Relaxed structures from a DFT study of an O vacancy near the interface of HfO2/SiO2 on Si0.75Ge0.25(001) strained to Si

They can include metastable forms and reference structures, such as a clean host or a free molecule. Learned potentials proposed many of the starting structures, and made any amorphous part.

A reaction's end (Ge22H6Hf33O129Si100), relaxed in HSE06:
290
Lattice="10.8885 0 0 0 10.8885 0 1.0626 -0.3853 38.1647" pbc="T T T"
O 2.818 2.773 0.105
O 8.282 8.156 0.15
Si 4.025 3.864 0.24
Si 9.456 9.277 0.212
Si 1.574 1.754 0.34
Si 1.972 7.071 0.3
Si 4.031 9.406 0.286
Si 7.181 6.997 0.408
Si 7.471 1.811 0.505
Si 9.1 3.579 0.501
Si 0.215 8.143 1.51
Ge 2.794 0.067 1.56
Si 8.485 0.058 1.639
Si 5.645 2.779 1.625
Si 3.041 5.517 1.64
Ge 5.551 8.192 1.627
Ge 8.267 5.402 1.745
Ge 10.921 2.766 1.761
Si 4.258 1.386 2.95
Ge 1.518 4.227 2.992
Si 9.774 6.801 2.967
Si 1.479 9.531 2.979
Ge 6.981 9.627 2.967
Si 6.876 4.104 3.143
Si 4.3 6.819 3.109
Si 9.729 1.309 3.171
Ge 8.36 8.171 4.344
Si 5.573 0.05 4.374
Ge 2.885 2.748 4.354
Si 8.308 2.725 4.422
Si 0.162 5.517 4.434
Si 2.875 8.209 4.367
Si 0.213 -0.028 4.465
Si 5.608 5.487 4.514
Si 6.934 1.381 5.743
Si 1.526 6.864 5.747
Si 1.536 1.382 5.8
Si 4.21 4.121 5.774
Si 9.69 4.109 5.774
Si 6.996 6.846 5.821
Si 9.69 9.545 5.762
Si 4.242 9.559 5.766
Ge 8.297 0.013 7.135
Ge 5.566 2.734 7.124
Ge 11.028 8.179 7.14
Si 2.914 0.054 7.151
Si 11.045 2.745 7.156
Ge 2.856 5.487 7.157
Si 8.364 5.488 7.159
Si 5.608 8.205 7.164
Si 9.678 1.383 8.517
Si 1.489 4.114 8.547
Ge 6.945 4.137 8.524
Si 4.266 6.826 8.537
Ge 1.526 9.577 8.535
Si 4.238 1.389 8.556
Si 9.677 6.843 8.557
Si 6.944 9.552 8.567
Si 5.596 0.042 9.921
Si 10.981 0.012 9.89
Ge 8.286 2.708 9.935
Si 2.906 2.795 9.888
Si 5.579 5.479 9.935
Si 11.046 5.508 9.899
Si 8.314 8.197 9.925
Ge 2.914 8.176 9.953
Si 1.513 1.385 11.106
Si 9.629 4.194 11.189
Si 4.253 4.125 11.349
Si 1.51 6.817 11.333
Si 6.933 6.847 11.267
Si 4.299 9.568 11.302
Si 9.646 9.556 11.334
Si 6.892 1.359 11.374
Ge 11.035 2.784 12.386
Ge 2.833 0.05 12.547
Si 8.247 -0.006 12.727
Si 2.94 5.545 12.709
Ge 8.259 5.473 12.669
Ge 5.663 8.218 12.742
Si 11.038 8.19 12.682
Si 5.561 2.735 12.779
Si 9.667 1.489 13.784
Ge 1.526 4.057 13.867
Si 9.683 6.835 14.039
Si 1.513 9.578 14
Si 4.176 1.296 14.069
Si 6.905 4.119 14.161
Si 4.218 6.936 14.174
Ge 7.027 9.539 14.359
Si 11.111 0.292 15.101
Si 2.483 2.403 15.227
Si 10.869 5.206 15.184
Si 8.661 2.983 15.258
Si 3.251 8.754 15.397
Si 5.021 10.422 15.383
Si 5.815 5.788 15.47
Si 8.259 7.821 15.639
O 1.323 1.357 15.732
O 9.759 4.111 15.746
O 7.035 6.782 15.931
H 10.216 10.619 16.142
H 0.751 5.806 16.293
O 8.221 2.149 16.6
O 2.999 3.162 16.563
H 5.249 -0.024 16.789
O 5.103 5.37 16.878
O 2.705 8.494 16.955
O 9.013 8.031 17.098
H 0.947 10.278 17.121
Si 1.591 9.237 17.896
O 6.529 3.51 17.973
Si 7.907 2.671 18.102
Si 2.609 3.23 18.123
O 10.129 5.867 18.162
O 1.109 3.87 18.277
Si 5.337 4.564 18.252
Si 9.897 7.458 18.349
O 11.342 8.19 18.393
O 9.264 3.431 18.604
O 2.701 1.735 18.72
O 3.874 4.051 18.756
Si 10.548 4.431 18.805
O 7.502 1.477 19.092
O 2.284 10.012 19.149
O 5.95 5.469 19.448
Si 2.21 0.627 19.777
O 9.104 7.715 19.769
O 0.666 1.059 20.075
O 6.702 10.062 20.127
Si 7.569 0.536 20.395
O 10.734 4.671 20.378
O 9.162 0.238 20.587
Si 6.396 5.142 20.97
O 3.078 0.631 21.122
Si 10.444 0.962 21.218
O 7.841 4.5 21.266
Si 9.252 7.949 21.369
Hf 6.036 8.781 21.448
O 5.298 4.127 21.629
O 6.393 6.629 21.642
O 7.11 1.194 21.788
O 3.293 5.75 21.846
O 10.401 8.914 21.775
O 10.1 2.37 22.028
Hf 9.738 4.417 21.993
O 4.193 8.225 22.063
O 9.356 6.537 22.216
O 7.893 8.516 22.167
O 1.598 7.689 22.321
O 2.867 3.151 22.398
Si 3.916 4.361 22.394
O 11.052 0.236 22.533
Si 3.058 7.179 22.545
O 5.483 10.233 22.746
Hf 3.181 1.039 23.036
O 11.298 4.783 23.318
Hf 0.734 9.211 23.303
Hf 7.611 6.609 23.464
O 2.627 9.941 23.47
Hf 6.619 0.844 23.686
O 4.948 1.95 23.762
O 1.59 1.81 23.909
O 3.87 4.606 24.043
O 6.499 5.001 23.998
Hf 10.459 1.525 24.121
O 8.434 1.987 24.149
O 8.881 4.847 24.105
O 3.386 7.203 24.217
O 5.922 7.595 24.201
Hf 4.49 9.173 24.28
Hf 1.866 3.823 24.356
O 11.485 7.812 24.83
Hf 10.448 6.016 24.894
O 8.748 7.416 24.935
O 10.658 10.599 24.915
O 6.239 10.157 25.067
O 3.733 0.354 25.224
Hf 7.53 3.601 25.185
Hf 5.078 5.919 25.164
O 11.021 3.06 25.437
O 1.401 5.478 25.626
O 6.621 1.67 25.704
Hf 4.582 2.195 25.9
O 2.746 2.991 26.064
O 5.621 4.009 26.107
Hf 2.185 7.31 26.177
O 3.737 8.776 26.181
O 6.721 6.267 26.505
O 3.783 6.024 26.678
O 8.629 9.749 26.686
O 9.805 5.984 26.768
Hf 6.85 -0.252 26.926
Hf 8.326 7.568 26.94
O 1.477 0.761 27.024
O 1.308 9.11 27.036
Hf 10.547 10.412 26.962
O 8.014 3.748 27.082
Hf 3.043 10.464 27.068
O 9.947 1.441 27.216
Hf 0.956 2.697 27.329
O 4.724 0.877 27.514
O 6.52 8.817 27.731
Hf 6.535 4.907 28.068
O 1.968 6.891 28.233
O 10.006 7.924 28.176
O 7.284 1.127 28.36
O 10.409 3.904 28.37
Hf 8.895 2.489 28.55
O 2.262 3.773 28.485
O 4.931 3.659 28.623
Hf 3.4 5.455 28.657
O 8.051 6.167 28.711
Hf 9.98 5.848 28.909
O 5.239 6.381 29.018
O 2.797 9.71 29.03
O 10.642 10.314 29.041
Hf 0.858 8.499 29.141
Hf 5.618 1.865 29.377
O 0.937 1.856 29.523
O 7.316 3.454 29.578
Hf 5.781 8.324 29.555
O 5.423 10.48 29.827
O 3.746 1.5 30.06
O 11.085 6.929 30.275
O 9.288 1.863 30.439
Hf 2.37 2.959 30.368
O 2.911 5.094 30.539
O 7.393 8.208 30.536
Hf 10.909 0.474 30.75
Hf 3.623 10.359 30.686
O 9.557 4.643 30.914
O 0.929 9.348 31.049
O 4.423 8.473 31.058
O 5.867 2.488 31.413
Hf 7.946 3.232 31.567
O 1.962 0.839 31.763
O 1.075 3.678 31.826
Si 10.595 4.488 32.129
Si 7.727 8.396 32.101
O 3.52 3.376 32.225
O 7.083 4.913 32.243
Hf 11.175 7.856 32.305
O 9.893 0.081 32.441
O 2.409 7.205 32.423
O 9.186 7.833 32.356
O 7.481 9.939 32.486
Hf 2.529 5.179 32.619
Si 4.84 2.592 32.679
O 7.828 1.693 32.794
O 11.254 5.803 32.777
O 6.518 7.579 32.913
O 3.229 9.833 32.865
O 4.263 1.113 33.047
Si 8.425 0.234 33.09
O 4.741 5.944 33.1
Hf 4.068 7.945 33.125
Si 2.757 0.466 33.154
O 9.778 3.578 33.232
Si 6.388 5.931 33.248
O 5.431 3.309 34.017
O 11.19 8.709 34.096
O 1.923 0.775 34.463
O 2.449 5.192 34.578
O 8.269 0.055 34.712
O 7.19 5.834 34.662
Si 9.983 3.421 34.893
O 3.429 7.598 34.979
O 11.508 2.873 35.234
O 8.793 2.489 35.42
O 9.629 4.896 35.433
O 9.266 7.449 35.406
O 3.484 2.519 35.494
Si 5.107 2.779 35.541
Si 10.759 8.126 35.527
Si 1.952 1.944 35.595
Si 8.488 6.049 35.623
Si 2.447 6.441 35.599
Si 7.803 1.23 35.715
O 6.193 1.555 35.658
O 11.831 6.973 35.879
O 5.433 3.763 36.8
O 10.805 9.192 36.782
O 1.854 1.247 37.05
O 2.839 5.867 37.072
O 7.862 5.983 37.117
O 8.101 0.776 37.225
H 5.738 9.6 37.244
H 10.647 3.626 37.343
O 3.971 7.933 37.984

A reaction's end (Ge22H4Hf33O129Si100), relaxed in HSE06:
288
Lattice="10.8885 0 0 0 10.8885 0 1.0626 -0.3853 38.1647" pbc="T T T"
O 2.847 2.729 0.11
Si 4.048 3.827 0.247
O 8.318 8.106 0.164
Si 9.479 9.24 0.226
Si 1.598 1.715 0.345
Si 2 7.036 0.305
Si 4.071 9.363 0.306
Si 7.206 6.956 0.423
Si 7.497 1.771 0.512
Si 9.133 3.533 0.518
Si 0.246 8.106 1.52
Ge 2.825 0.025 1.568
Si 5.674 2.741 1.634
Si 3.066 5.476 1.649
Si 8.511 0.017 1.653
Ge 5.585 8.148 1.654
Ge 0.064 2.715 1.784
Ge 8.298 5.357 1.756
Si 4.295 1.341 2.96
Ge 1.556 4.177 3.009
Si 9.811 6.754 2.977
Si 1.518 9.486 2.992
Ge 7.019 9.58 2.989
Si 4.332 6.766 3.128
Si 9.764 1.252 3.194
Si 6.912 4.056 3.156
Si 5.611 0.005 4.39
Ge 2.929 2.701 4.372
Si 8.345 2.676 4.441
Si 0.199 5.469 4.447
Ge 8.402 8.121 4.361
Si 2.911 8.162 4.384
Si 5.646 5.434 4.533
Si 0.255 10.802 4.491
Si 1.588 1.328 5.819
Si 6.974 1.329 5.765
Si 4.255 4.066 5.801
Si 9.734 4.056 5.791
Si 1.564 6.814 5.764
Si 7.042 6.791 5.837
Si 4.285 9.509 5.781
Si 9.738 9.476 5.793
Ge 8.351 -0.037 7.149
Si 2.968 0.001 7.178
Si 0.207 2.693 7.17
Ge 5.608 2.674 7.157
Ge 2.9 5.443 7.173
Si 8.41 5.431 7.181
Ge 11.065 8.098 7.185
Si 5.656 8.155 7.175
Si 9.736 1.329 8.535
Ge 7 4.075 8.547
Ge 1.567 9.523 8.548
Si 4.295 1.325 8.604
Si 1.54 4.062 8.56
Si 9.724 6.744 8.619
Si 4.316 6.78 8.552
Si 7.005 9.492 8.575
Si 11.036 -0.041 9.913
Si 2.943 2.749 9.908
Si 5.628 5.422 9.942
Si 8.362 8.14 9.948
Si 5.693 -0.018 9.954
Ge 8.357 2.655 9.96
Si 11.092 5.387 9.975
Ge 2.957 8.131 9.963
Si 1.542 1.355 11.138
Si 9.702 4.044 11.318
Si 1.561 6.756 11.338
Si 6.982 6.781 11.276
Si 4.353 9.527 11.298
Si 7.014 1.295 11.418
Si 4.311 4.064 11.355
Si 9.7 9.501 11.354
Ge 2.941 0.078 12.526
Ge 11.041 2.562 12.593
Ge 8.328 5.432 12.689
Si 2.973 5.469 12.702
Ge 5.668 8.138 12.724
Si 11.101 8.143 12.682
Si 8.366 -0.068 12.819
Si 5.656 2.681 12.764
Ge 1.564 3.999 13.889
Si 1.632 9.563 13.894
Si 4.279 1.296 14.093
Si 6.999 4.035 14.148
Si 9.741 6.812 14.062
Si 9.817 1.19 14.174
Si 4.242 6.847 14.164
Ge 7.019 9.472 14.303
Si 10.917 5.172 15.204
Si 2.631 2.446 15.277
Si 8.729 2.908 15.326
Si 3.283 8.719 15.309
Si 5.851 5.702 15.415
Si 5.063 10.365 15.372
Si 0.601 0.028 15.511
Si 8.225 7.805 15.579
O 1.607 1.3 15.838
O 9.813 4.069 15.77
O 7.078 6.687 15.837
H 0.789 5.789 16.308
O 3.045 3.309 16.588
O 8.165 2.205 16.688
H 5.312 -0.122 16.786
O 5.123 5.408 16.842
O 2.488 8.667 16.779
O 8.811 8.115 17.084
Si 1.262 9.533 17.463
Si 2.572 3.464 18.124
O 6.439 3.557 18.059
Si 7.854 2.779 18.164
O 1.052 4.065 18.217
O 10.1 6.042 18.153
O 11.116 8.501 18.177
Si 5.306 4.689 18.264
Si 9.769 7.62 18.303
O 9.193 3.608 18.6
O 1.923 10.413 18.664
O 2.658 2.025 18.817
O 3.804 4.315 18.772
Si 10.493 4.594 18.787
O 7.507 1.573 19.154
O 5.956 5.608 19.428
Si 2.02 0.814 19.64
O 9.04 7.844 19.761
O 11.395 1.283 20.017
O 6.634 10.134 20.125
Si 7.514 0.592 20.42
O 10.697 4.784 20.365
O 9.095 0.261 20.645
Si 6.371 5.221 20.948
O 2.862 0.564 20.992
Si 10.368 1.05 21.215
O 7.806 4.56 21.238
Si 9.184 8.031 21.369
Hf 5.977 8.833 21.438
O 5.258 4.199 21.571
O 6.36 6.691 21.651
O 7.039 1.256 21.802
O 3.223 5.789 21.82
O 10.343 8.975 21.795
O 10.019 2.44 22.049
Hf 9.697 4.494 21.975
O 4.141 8.253 22.032
O 9.289 6.606 22.195
O 7.83 8.595 22.176
O 2.843 3.168 22.301
Si 3.868 4.397 22.333
O 1.546 7.739 22.309
O 11.048 0.311 22.488
Si 3.004 7.218 22.526
O 5.398 10.282 22.731
Hf 3.113 1.057 22.895
O 11.266 4.829 23.301
Hf 0.693 9.265 23.296
O 2.591 9.989 23.439
Hf 7.561 6.661 23.471
Hf 6.561 0.869 23.685
O 4.861 1.944 23.727
O 1.583 1.846 23.871
O 3.827 4.622 23.989
O 6.459 5.032 23.975
Hf 10.428 1.571 24.104
O 8.843 4.892 24.088
O 8.398 2.004 24.162
O 3.338 7.235 24.198
O 5.868 7.627 24.204
Hf 1.835 3.854 24.327
Hf 4.433 9.218 24.288
O 11.452 7.851 24.821
O 10.636 -0.249 24.89
Hf 10.413 6.054 24.883
O 8.716 7.458 24.932
O 6.215 10.169 25.048
Hf 5.03 5.934 25.141
O 3.708 0.335 25.244
Hf 7.487 3.63 25.167
O 10.997 3.084 25.412
O 1.364 5.502 25.608
O 6.558 1.697 25.677
Hf 4.52 2.197 25.861
O 2.702 3.028 26.044
O 5.571 4.023 26.079
Hf 2.147 7.331 26.169
O 3.701 8.784 26.188
O 6.689 6.279 26.482
O 3.743 6.036 26.662
O 8.606 9.779 26.676
O 9.774 6.008 26.757
Hf 6.822 -0.236 26.91
Hf 8.293 7.59 26.935
Hf 10.525 10.444 26.945
O 1.456 0.787 27.019
O 1.274 9.133 27.034
O 7.975 3.763 27.064
Hf 3.016 10.479 27.079
O 9.928 1.471 27.2
Hf 0.93 2.724 27.313
O 4.688 0.913 27.51
O 6.505 8.833 27.719
Hf 6.502 4.928 28.049
O 1.933 6.909 28.224
O 9.966 7.937 28.18
O 7.257 1.149 28.333
O 10.379 3.925 28.356
Hf 8.866 2.509 28.537
O 2.235 3.79 28.476
O 4.902 3.689 28.621
Hf 3.369 5.475 28.648
O 8.015 6.181 28.7
Hf 9.947 5.867 28.903
O 5.208 6.405 28.999
O 2.764 9.72 29.042
O 10.615 10.335 29.024
Hf 0.821 8.516 29.137
Hf 5.59 1.891 29.354
O 0.913 1.875 29.519
Hf 5.766 8.338 29.55
O 7.29 3.471 29.565
O 5.403 10.486 29.803
O 3.727 1.512 30.055
O 11.057 6.938 30.27
O 9.257 1.871 30.422
Hf 2.352 2.973 30.358
O 2.891 5.106 30.532
O 7.374 8.21 30.537
Hf 10.886 0.487 30.739
Hf 3.613 10.37 30.685
O 9.537 4.643 30.918
O 0.883 9.357 31.044
O 4.417 8.486 31.059
O 5.85 2.494 31.402
Hf 7.922 3.237 31.557
O 1.941 0.841 31.758
O 1.062 3.685 31.821
Si 10.58 4.488 32.131
Si 7.71 8.405 32.102
O 3.508 3.386 32.219
O 7.071 4.918 32.248
Hf 11.156 7.861 32.305
O 9.876 0.098 32.434
O 2.396 7.211 32.419
O 9.168 7.844 32.361
O 7.464 9.95 32.477
Hf 2.514 5.184 32.614
Si 4.826 2.594 32.672
O 7.811 1.704 32.793
O 11.239 5.807 32.773
O 6.508 7.587 32.922
O 3.208 9.835 32.859
O 4.245 1.113 33.029
Si 8.409 0.245 33.084
Si 2.737 0.468 33.147
O 4.732 5.95 33.103
Hf 4.053 7.948 33.125
O 9.778 3.574 33.241
Si 6.379 5.937 33.255
O 5.422 3.296 34.016
O 11.182 8.699 34.104
O 1.916 0.773 34.464
O 2.443 5.188 34.574
O 8.266 0.053 34.705
O 7.186 5.834 34.669
Si 9.986 3.414 34.9
O 3.42 7.595 34.98
O 11.511 2.867 35.247
O 8.8 2.477 35.43
O 9.627 4.886 35.443
O 9.263 7.439 35.418
O 3.486 2.508 35.5
Si 5.11 2.766 35.542
Si 10.757 8.112 35.536
Si 1.955 1.934 35.603
Si 8.485 6.038 35.633
Si 2.446 6.431 35.602
Si 7.809 1.219 35.722
O 6.199 1.544 35.663
O 11.829 6.959 35.885
O 5.441 3.743 36.806
O 10.812 9.172 36.797
O 1.867 1.228 37.057
O 2.848 5.85 37.069
O 7.866 5.962 37.129
O 8.115 0.753 37.227
H 5.789 9.553 37.268
H 10.685 3.578 37.361
O 4.016 7.888 37.996
